Relaxed surfaces of MnB2 (P63/mmc)

Miller indices refer to the conventional cell with roughly a = 2.8 Å, c = 7.0 Å. A slab's termination, or an adsorbate's site, needn't be the most stable one. Unless it was free, the lattice is the bulk crystal's, which may come from another functional.

A (10-10) slab (24 B and 12 Mn atoms, net moment 5.8 μB), relaxed in r2SCAN:
36
Lattice="2.7553 0 0 0 6.9174 0 0 0 27.1615" pbc="T T F"
Mn 1.378 1.729 7.266
B 1.378 3.941 7.368
B 1.378 6.435 7.368
B 0 0.302 7.842
B 0 3.157 7.842
Mn 0 5.188 8.07
Mn 0 1.729 9.567
B 0 3.799 9.569
B 0 6.577 9.569
B 1.378 0.368 10.373
B 1.378 3.091 10.373
Mn 1.378 5.188 10.371
Mn 1.378 1.729 11.975
B 1.378 3.82 11.969
B 1.378 6.556 11.969
B 0 0.359 12.782
B 0 3.1 12.782
Mn 0 5.188 12.775
Mn 0 1.729 14.387
B 0 3.818 14.38
B 0 6.558 14.38
B 1.378 0.362 15.192
B 1.378 3.097 15.192
Mn 1.378 5.188 15.187
Mn 1.378 1.729 16.79
B 1.378 3.826 16.789
B 1.378 6.55 16.789
B 0 0.34 17.593
B 0 3.118 17.593
Mn 0 5.188 17.594
Mn 0 1.729 19.091
B 0 3.761 19.319
B 0 6.616 19.319
B 1.378 0.482 19.793
B 1.378 2.977 19.793
Mn 1.378 5.188 19.896

A (10-11) slab (40 B and 20 Mn atoms), relaxed in r2SCAN:
60
Lattice="5.5584 0 0 1.3659 7.3196 0 0 0 25.072" pbc="T T F"
B 1.429 5.725 7.598
B 4.208 5.725 7.598
Mn 2.823 4.241 7.817
Mn 5.602 4.241 7.816
B 1.44 2.657 7.989
B 4.219 2.657 7.989
Mn 2.842 0.536 8.17
Mn 5.621 0.536 8.17
B 2.822 6.317 8.271
B 5.601 6.317 8.271
B 2.833 2.525 8.965
B 5.612 2.525 8.965
B 1.446 1.603 9.415
B 4.225 1.603 9.415
B 2.815 5.185 9.734
B 5.594 5.185 9.734
Mn 1.434 3.609 10.099
Mn 4.213 3.609 10.099
Mn 2.814 7.117 10.467
Mn 5.593 7.117 10.467
B 1.427 5.564 10.747
B 4.207 5.564 10.747
B 1.45 1.785 11.164
B 4.229 1.785 11.164
B 2.84 0.846 11.669
B 5.619 0.846 11.669
B 1.449 4.374 12.042
B 4.229 4.374 12.042
Mn 2.843 2.819 12.356
Mn 5.622 2.819 12.356
Mn 1.445 6.344 12.716
Mn 4.224 6.344 12.716
B 2.838 4.789 13.03
B 5.617 4.789 13.03
B 2.861 0.998 13.403
B 5.64 0.998 13.403
B 1.472 0.059 13.908
B 4.251 0.059 13.908
B 2.86 3.599 14.325
B 5.639 3.599 14.325
Mn 1.473 2.046 14.605
Mn 4.253 2.046 14.605
Mn 2.854 5.554 14.973
Mn 5.633 5.554 14.973
B 1.472 3.978 15.338
B 4.251 3.978 15.338
B 1.476 0.24 15.657
B 4.255 0.24 15.657
B 1.455 6.637 16.107
B 4.234 6.637 16.108
B 1.466 2.846 16.801
B 4.245 2.846 16.801
Mn 2.859 1.308 16.902
Mn 5.639 1.308 16.902
B 2.848 6.505 17.083
B 5.627 6.506 17.083
Mn 1.465 4.922 17.255
Mn 4.244 4.922 17.256
B 2.859 3.438 17.474
B 5.638 3.438 17.474

A (20-21) slab (72 B and 36 Mn atoms), relaxed in r2SCAN:
108
Lattice="5.5584 0 0 1.3659 14.0402 0 0 0 24.616" pbc="T T F"
B 1.416 6.102 7.269
B 4.196 6.102 7.269
Mn 1.399 8.306 7.63
Mn 4.178 8.306 7.63
Mn 2.816 4.668 7.699
Mn 5.595 4.668 7.699
B 2.806 6.789 7.824
B 5.585 6.789 7.824
B 1.412 10.543 8.045
B 4.191 10.543 8.045
B 1.431 3.101 8.152
B 4.211 3.101 8.152
B 2.802 9.688 8.35
B 5.581 9.688 8.35
B 1.414 12.986 8.449
B 4.193 12.986 8.449
Mn 2.814 1.159 8.649
Mn 5.593 1.159 8.649
Mn 2.8 11.647 8.956
Mn 5.579 11.646 8.956
B 2.807 13.681 9.06
B 5.586 13.681 9.06
B 2.82 3.21 9.158
B 5.599 3.21 9.158
B 2.81 5.922 9.448
B 5.59 5.922 9.448
B 1.428 2.356 9.76
B 4.207 2.356 9.76
Mn 2.812 7.957 9.82
Mn 5.591 7.957 9.82
Mn 1.421 4.436 10.089
Mn 4.2 4.436 10.089
B 2.817 10.001 10.17
B 5.596 10.001 10.171
B 1.427 6.484 10.373
B 4.206 6.484 10.373
B 2.814 12.769 10.669
B 5.593 12.768 10.669
B 1.43 9.173 10.827
B 4.209 9.173 10.827
Mn 1.442 0.753 11.059
Mn 4.221 0.753 11.059
Mn 1.43 11.246 11.206
Mn 4.209 11.246 11.206
B 1.446 2.809 11.444
B 4.225 2.809 11.444
B 1.422 13.309 11.587
B 4.201 13.309 11.587
B 1.448 5.516 11.853
B 4.227 5.516 11.853
B 2.837 1.966 12.095
B 5.616 1.966 12.095
Mn 1.444 7.562 12.186
Mn 4.223 7.562 12.186
Mn 2.844 4.031 12.43
Mn 5.623 4.031 12.43
B 1.45 9.627 12.521
B 4.23 9.627 12.521
B 2.84 6.077 12.763
B 5.619 6.077 12.763
B 1.452 12.324 13.029
B 4.231 12.324 13.029
B 2.842 8.784 13.172
B 5.621 8.784 13.172
Mn 0.078 0.348 13.41
Mn 2.857 0.348 13.41
Mn 2.845 10.84 13.557
Mn 5.625 10.84 13.557
B 2.857 2.42 13.789
B 5.637 2.42 13.789
B 2.839 12.865 13.947
B 5.618 12.865 13.947
B 2.86 5.109 14.243
B 5.64 5.109 14.243
B 1.47 1.592 14.446
B 4.25 1.592 14.445
Mn 2.867 7.157 14.527
Mn 5.646 7.157 14.527
Mn 1.476 3.636 14.796
Mn 4.255 3.636 14.796
B 2.859 9.237 14.856
B 5.638 9.237 14.856
B 1.477 5.671 15.168
B 4.256 5.671 15.168
B 1.467 8.383 15.458
B 4.247 8.383 15.458
B 2.846 11.952 15.556
B 5.625 11.952 15.556
Mn 2.853 13.987 15.66
Mn 5.633 13.987 15.66
Mn 1.473 10.434 15.967
Mn 4.252 10.434 15.967
B 1.46 12.647 16.167
B 4.239 12.647 16.167
B 1.486 1.905 16.266
B 4.265 1.905 16.266
B 2.856 8.492 16.464
B 5.635 8.492 16.464
B 2.875 1.05 16.571
B 5.655 1.05 16.571
B 1.481 4.804 16.792
B 4.26 4.804 16.792
Mn 1.471 6.925 16.917
Mn 4.251 6.925 16.917
Mn 2.888 3.287 16.986
Mn 5.667 3.287 16.986
B 2.871 5.491 17.347
B 5.65 5.491 17.347

A (11-22) slab (40 B and 20 Mn atoms), relaxed in r2SCAN:
60
Lattice="4.8274 0 0 0 7.4459 0 0 0 26.8134" pbc="T T F"
Mn 4.059 1.036 7.629
Mn 3.181 4.759 7.629
B 0.811 2.392 8.049
B 1.602 6.115 8.049
B 2.439 2.789 8.126
B 4.802 6.513 8.126
B 4.11 3.029 8.295
B 3.13 6.753 8.295
Mn 1.605 0.635 8.896
Mn 0.809 4.358 8.896
B 3.234 1.866 9.452
B 4.007 5.589 9.452
B 1.589 2.544 9.727
B 0.824 6.267 9.727
Mn 4.029 0.075 10.201
Mn 3.212 3.798 10.202
B 0.804 1.354 10.709
B 1.61 5.077 10.709
B 4.031 2.021 10.981
B 3.209 5.744 10.981
Mn 0.8 3.295 11.486
Mn 1.614 7.018 11.486
B 3.216 0.843 11.995
B 4.025 4.566 11.995
B 1.613 1.511 12.262
B 0.8 5.234 12.262
Mn 3.221 2.782 12.764
Mn 4.02 6.505 12.764
B 0.8 0.329 13.274
B 1.614 4.052 13.274
B 4.028 1 13.54
B 3.214 4.723 13.54
Mn 0.808 2.269 14.05
Mn 1.606 5.993 14.05
B 4.027 3.54 14.551
B 3.214 7.263 14.551
B 1.611 0.486 14.818
B 0.802 4.209 14.818
Mn 3.213 1.756 15.327
Mn 4.028 5.479 15.327
B 1.618 3.03 15.832
B 0.796 6.753 15.832
B 3.217 3.697 16.105
B 4.024 7.42 16.105
Mn 0.798 1.253 16.612
Mn 1.616 4.976 16.612
B 4.003 2.507 17.087
B 3.238 6.23 17.087
B 0.821 3.185 17.361
B 1.594 6.908 17.361
Mn 3.223 0.693 17.917
Mn 4.019 4.416 17.917
B 1.697 2.022 18.519
B 0.717 5.745 18.518
B 0.025 2.261 18.687
B 2.389 5.985 18.687
B 3.225 2.659 18.764
B 4.017 6.382 18.764
Mn 0.768 0.292 19.184
Mn 1.646 4.015 19.185
